Relaxed crystal structures

LaCo4Ge6 (I-42m), relaxed in r2SCAN:
{"group": "I-42m", "cell": {"a": 6.342, "c": 8.51}, "sites": [["La", "2a", 0, 0, 0], ["Co", "8i", 0.1689, 0.1689, 0.4094], ["Ge", "4c", 0, 0.5, 0], ["Ge", "8i", 0.1824, 0.1824, 0.6914]]}

La2CoN3 (Immm), relaxed in r2SCAN:
{"group": "Immm", "cell": {"a": 3.819, "b": 3.68, "c": 12.615}, "sites": [["La", "4i", 0, 0, 0.3543], ["Co", "2a", 0, 0, 0], ["N", "4i", 0, 0, 0.155], ["N", "2b", 0.5, 0, 0]]}

La4Co3GeC3 (Pm-3n), relaxed in r2SCAN:
{"group": "Pm-3n", "cell": {"a": 7.502}, "sites": [["La", "8e", 0.25, 0.25, 0.25], ["Co", "6b", 0, 0.5, 0.5], ["Ge", "2a", 0, 0, 0], ["C", "6c", 0.25, 0, 0.5]]}

La6Co5GeC5 (Pmmm), relaxed in r2SCAN:
{"group": "Pmmm", "cell": {"a": 3.72, "b": 11.054, "c": 7.697}, "sites": [["La", "4v", 0.5, 0.1671, 0.2521], ["La", "2t", 0.5, 0.5, 0.25], ["Co", "2m", 0, 0.3297, 0], ["Co", "1c", 0, 0, 0.5], ["Co", "2n", 0, 0.3335, 0.5], ["Ge", "1a", 0, 0, 0], ["C", "2o", 0.5, 0.3315, 0], ["C", "2n", 0, 0.1672, 0.5], ["C", "1g", 0, 0.5, 0.5]]}

LaCoC (P4/mmm), relaxed in r2SCAN:
{"group": "P4/mmm", "cell": {"a": 3.842, "c": 3.63}, "sites": [["La", "1a", 0, 0, 0], ["Co", "1d", 0.5, 0.5, 0.5], ["C", "1c", 0.5, 0.5, 0]]}

La6Co5GeC5 (P-1), relaxed in r2SCAN:
{"group": "P-1", "cell": {"a": 5.684, "b": 18.247, "c": 6.478, "alpha": 88, "beta": 118.62, "gamma": 90.83}, "sites": [["La", "2i", 0.1746, 0.0201, 0.3443], ["La", "2i", 0.2248, 0.3579, 0.2713], ["La", "2i", 0.146, 0.6911, 0.4104], ["La", "2i", 0.1773, 0.1402, 0.8244], ["La", "2i", 0.2392, 0.5087, 0.7874], ["La", "2i", 0.1745, 0.8097, 0.8874], ["Co", "2i", 0.3997, 0.2, 0.5456], ["Co", "2i", 0.3967, 0.8758, 0.6013], ["Co", "2i", 0.416, 0.2784, 0.0381], ["Co", "2i", 0.4418, 0.6395, 0.1565], ["Co", "2i", 0.4231, 0.9624, 0.1018], ["Ge", "2i", 0.314, 0.539, 0.3212], ["C", "2i", 0.4355, 0.2153, 0.2732], ["C", "2i", 0.4351, 0.8919, 0.3235], ["C", "2i", 0.3868, 0.2731, 0.7252], ["C", "2i", 0.3199, 0.647, 0.8385], ["C", "2i", 0.4133, 0.9448, 0.8077]]}

La6Co5GeC5 (Pmmm), relaxed in r2SCAN:
{"group": "Pmmm", "cell": {"a": 3.684, "b": 3.704, "c": 23.28}, "sites": [["La", "2t", 0.5, 0.5, 0.0881], ["La", "2t", 0.5, 0.5, 0.2523], ["La", "2t", 0.5, 0.5, 0.4174], ["Co", "2q", 0, 0, 0.1682], ["Co", "2q", 0, 0, 0.3342], ["Co", "1c", 0, 0, 0.5], ["Ge", "1a", 0, 0, 0], ["C", "2s", 0.5, 0, 0.1682], ["C", "2r", 0, 0.5, 0.3344], ["C", "1d", 0.5, 0, 0.5]]}
